Relaxed structures: BiTeI on ZrSeS

In the stack, the two sheets are strained by up to about 3% to share a cell.

The stack (Bi3I3S4Se4Te3Zr4), relaxed in r2SCAN+rVV10:
21
Lattice="7.5078 0 0 -3.7539 6.502 0 0 0 24.3024" pbc="T T F"
Se 1.878 1.083 7.008
Se 5.63 1.084 7.009
Se 0 4.335 7.009
Se 3.754 4.334 7.008
Zr 0 -0.001 8.62
Zr 3.754 0 8.619
Zr 1.878 3.251 8.619
Zr 5.63 3.251 8.619
S 0.005 2.166 9.99
S 3.754 2.168 10.003
S -1.879 5.416 9.998
S 1.875 5.421 9.995
I 2.815 0.173 13.505
I -0.948 2.338 13.512
I 2.817 4.5 13.507
Bi 0.31 0.169 15.593
Bi 4.065 2.338 15.589
Bi 0.31 4.505 15.593
Te 5.316 0.169 17.311
Te 1.56 2.337 17.311
Te -2.192 4.506 17.311
